Relaxed structures: Sc6N3S2O

In Sc6N3S2O, every Sc atom was replaced by Y, In or Lu. Each began in the structure of Sc6N3S2O, and the atoms and the lattice relaxed within its symmetry.

Sc6N3S2O (C2/m), relaxed in vdW-DF3-opt2 (Quantum ESPRESSO):
{"group": "C2/m", "cell": {"a": 5.736, "b": 9.914, "c": 5.877, "beta": 108.77}, "sites": [["N", "2c", 0, 0, 0.5], ["N", "4h", 0, 0.331, 0.5], ["O", "2b", 0, 0.5, 0], ["S", "4g", 0, 0.1677, 0], ["Sc", "4i", 0.2182, 0.5, 0.7231], ["Sc", "8j", 0.2446, 0.158, 0.7117]]}

Sc6N3S2O (C2/m), relaxed in r2SCAN+rVV10 (our DFT code):
{"group": "C2/m", "cell": {"a": 5.746, "b": 9.931, "c": 5.881, "beta": 108.79}, "sites": [["N", "2c", 0, 0, 0.5], ["N", "4h", 0, 0.3311, 0.5], ["O", "2b", 0, 0.5, 0], ["S", "4g", 0, 0.1677, 0], ["Sc", "4i", 0.2177, 0.5, 0.7231], ["Sc", "8j", 0.2448, 0.1578, 0.7115]]}

Sc6N3S2O (C2/m), relaxed in HSE06 (our DFT code):
{"group": "C2/m", "cell": {"a": 5.74, "b": 9.922, "c": 5.885, "beta": 108.72}, "sites": [["N", "2c", 0, 0, 0.5], ["N", "4h", 0, 0.3311, 0.5], ["O", "2b", 0, 0.5, 0], ["S", "4g", 0, 0.1677, 0], ["Sc", "4i", 0.2176, 0.5, 0.7221], ["Sc", "8j", 0.2444, 0.1579, 0.7106]]}

Sc6N3S2O (C2/m), relaxed in HSE12s+SOC (our DFT code):
{"group": "C2/m", "cell": {"a": 5.732, "b": 9.909, "c": 5.872, "beta": 108.73}, "sites": [["N", "2c", 0, 0, 0.5], ["N", "4h", 0, 0.3313, 0.5], ["O", "2b", 0, 0.5, 0], ["S", "4g", 0, 0.1678, 0], ["Sc", "4i", 0.2176, 0.5, 0.7224], ["Sc", "8j", 0.2444, 0.1579, 0.7107]]}

Y6N3S2O (C2/m), relaxed in PBEsol (our DFT code):
{"group": "C2/m", "cell": {"a": 6.139, "b": 10.616, "c": 6.28, "beta": 108.84}, "sites": [["N", "2c", 0, 0, 0.5], ["N", "4h", 0, 0.3308, 0.5], ["O", "2b", 0, 0.5, 0], ["S", "4g", 0, 0.1676, 0], ["Y", "4i", 0.2228, 0.5, 0.727], ["Y", "8j", 0.2456, 0.1591, 0.717]]}

Y6N3S2O (C2/m), relaxed in r2SCAN+rVV10 (our DFT code):
{"group": "C2/m", "cell": {"a": 6.183, "b": 10.693, "c": 6.321, "beta": 108.87}, "sites": [["N", "2c", 0, 0, 0.5], ["N", "4h", 0, 0.3304, 0.5], ["O", "2b", 0, 0.5, 0], ["S", "4g", 0, 0.1676, 0], ["Y", "4i", 0.2217, 0.5, 0.7264], ["Y", "8j", 0.2459, 0.1586, 0.7164]]}

Y6N3S2O (C2/m), relaxed in HSE12s+SOC (our DFT code):
{"group": "C2/m", "cell": {"a": 6.169, "b": 10.67, "c": 6.308, "beta": 108.83}, "sites": [["N", "2c", 0, 0, 0.5], ["N", "4h", 0, 0.331, 0.5], ["O", "2b", 0, 0.5, 0], ["S", "4g", 0, 0.1677, 0], ["Y", "4i", 0.2218, 0.5, 0.7266], ["Y", "8j", 0.2454, 0.1588, 0.7157]]}

In6N3S2O (C2/m), unstable to distortion according to a learned potential, relaxed in PBEsol (our DFT code):
{"group": "C2/m", "cell": {"a": 6.093, "b": 10.652, "c": 6.162, "beta": 108.57}, "sites": [["In", "4i", 0.2195, 0.5, 0.7311], ["In", "8j", 0.2474, 0.1552, 0.7129], ["N", "2c", 0, 0, 0.5], ["N", "4h", 0, 0.3454, 0.5], ["O", "2b", 0, 0.5, 0], ["S", "4g", 0, 0.1659, 0]]}

In6N3S2O (C2/m), unstable to distortion according to a learned potential, relaxed in vdW-DF3-opt2 (Quantum ESPRESSO):
{"group": "C2/m", "cell": {"a": 6.137, "b": 10.759, "c": 6.201, "beta": 108.6}, "sites": [["In", "4i", 0.2196, 0.5, 0.7311], ["In", "8j", 0.2481, 0.1548, 0.713], ["N", "2c", 0, 0, 0.5], ["N", "4h", 0, 0.3468, 0.5], ["O", "2b", 0, 0.5, 0], ["S", "4g", 0, 0.1656, 0]]}

In6N3S2O (C2/m), unstable to distortion according to a learned potential, relaxed in r2SCAN+rVV10 (our DFT code):
{"group": "C2/m", "cell": {"a": 6.094, "b": 10.677, "c": 6.159, "beta": 108.52}, "sites": [["In", "4i", 0.219, 0.5, 0.7318], ["In", "8j", 0.2474, 0.155, 0.7123], ["N", "2c", 0, 0, 0.5], ["N", "4h", 0, 0.3464, 0.5], ["O", "2b", 0, 0.5, 0], ["S", "4g", 0, 0.1656, 0]]}

In6N3S2O (C2/m), unstable to distortion according to a learned potential, relaxed in HSE12s+SOC (our DFT code):
{"group": "C2/m", "cell": {"a": 6.062, "b": 10.772, "c": 6.121, "beta": 108.25}, "sites": [["In", "4i", 0.2204, 0.5, 0.7312], ["In", "8j", 0.2494, 0.1535, 0.7119], ["N", "2c", 0, 0, 0.5], ["N", "4h", 0, 0.351, 0.5], ["O", "2b", 0, 0.5, 0], ["S", "4g", 0, 0.1644, 0]]}

Lu6N3S2O (C2/m), relaxed in PBEsol (our DFT code):
{"group": "C2/m", "cell": {"a": 5.954, "b": 10.299, "c": 6.108, "beta": 108.79}, "sites": [["Lu", "4i", 0.2231, 0.5, 0.7248], ["Lu", "8j", 0.2449, 0.1594, 0.7159], ["N", "2c", 0, 0, 0.5], ["N", "4h", 0, 0.3303, 0.5], ["O", "2b", 0, 0.5, 0], ["S", "4g", 0, 0.1675, 0]]}

Lu6N3S2O (C2/m), relaxed in r2SCAN+rVV10 (our DFT code):
{"group": "C2/m", "cell": {"a": 5.983, "b": 10.35, "c": 6.133, "beta": 108.82}, "sites": [["Lu", "4i", 0.2219, 0.5, 0.7242], ["Lu", "8j", 0.2454, 0.1589, 0.7154], ["N", "2c", 0, 0, 0.5], ["N", "4h", 0, 0.3297, 0.5], ["O", "2b", 0, 0.5, 0], ["S", "4g", 0, 0.1674, 0]]}

Lu6N3S2O (C2/m), relaxed in HSE06 (our DFT code):
{"group": "C2/m", "cell": {"a": 6.022, "b": 10.418, "c": 6.177, "beta": 108.77}, "sites": [["Lu", "4i", 0.2223, 0.5, 0.7242], ["Lu", "8j", 0.2448, 0.1592, 0.7148], ["N", "2c", 0, 0, 0.5], ["N", "4h", 0, 0.3304, 0.5], ["O", "2b", 0, 0.5, 0], ["S", "4g", 0, 0.1675, 0]]}

Lu6N3S2O (C2/m), relaxed in HSE12s+SOC (our DFT code):
{"group": "C2/m", "cell": {"a": 6.02, "b": 10.414, "c": 6.169, "beta": 108.78}, "sites": [["Lu", "4i", 0.2221, 0.5, 0.7248], ["Lu", "8j", 0.2448, 0.1591, 0.7148], ["N", "2c", 0, 0, 0.5], ["N", "4h", 0, 0.3306, 0.5], ["O", "2b", 0, 0.5, 0], ["S", "4g", 0, 0.1676, 0]]}

Y6N3S2O (C2/m), held on the lattice of Sc6N3S2O, relaxed in r2SCAN (our DFT code):
{"group": "C2/m", "cell": {"a": 5.76, "b": 9.955, "c": 5.896, "beta": 108.77}, "sites": [["N", "2c", 0, 0, 0.5], ["N", "4h", 0, 0.3274, 0.5], ["O", "2b", 0, 0.5, 0], ["S", "4g", 0, 0.1671, 0], ["Y", "4i", 0.223, 0.5, 0.7282], ["Y", "8j", 0.2489, 0.1581, 0.7223]]}

Y6N3S2O (C2/m), held on the lattice of Sc6N3S2O, relaxed in PBEsol (our DFT code):
{"group": "C2/m", "cell": {"a": 5.707, "b": 9.864, "c": 5.848, "beta": 108.75}, "sites": [["N", "2c", 0, 0, 0.5], ["N", "4h", 0, 0.3272, 0.5], ["O", "2b", 0, 0.5, 0], ["S", "4g", 0, 0.167, 0], ["Y", "4i", 0.2235, 0.5, 0.7285], ["Y", "8j", 0.2491, 0.1582, 0.7232]]}

Y6N3S2O (C2/m), held on the lattice of Sc6N3S2O, relaxed in r2SCAN+rVV10 (our DFT code):
{"group": "C2/m", "cell": {"a": 5.746, "b": 9.931, "c": 5.881, "beta": 108.79}, "sites": [["N", "2c", 0, 0, 0.5], ["N", "4h", 0, 0.3273, 0.5], ["O", "2b", 0, 0.5, 0], ["S", "4g", 0, 0.1671, 0], ["Y", "4i", 0.223, 0.5, 0.7283], ["Y", "8j", 0.2491, 0.158, 0.7225]]}

Y6N3S2O (C2/m), held on the lattice of Sc6N3S2O, relaxed in HSE12s+SOC (our DFT code):
{"group": "C2/m", "cell": {"a": 5.732, "b": 9.909, "c": 5.872, "beta": 108.73}, "sites": [["N", "2c", 0, 0, 0.5], ["N", "4h", 0, 0.3278, 0.5], ["O", "2b", 0, 0.5, 0], ["S", "4g", 0, 0.1673, 0], ["Y", "4i", 0.2232, 0.5, 0.7285], ["Y", "8j", 0.2487, 0.1582, 0.722]]}
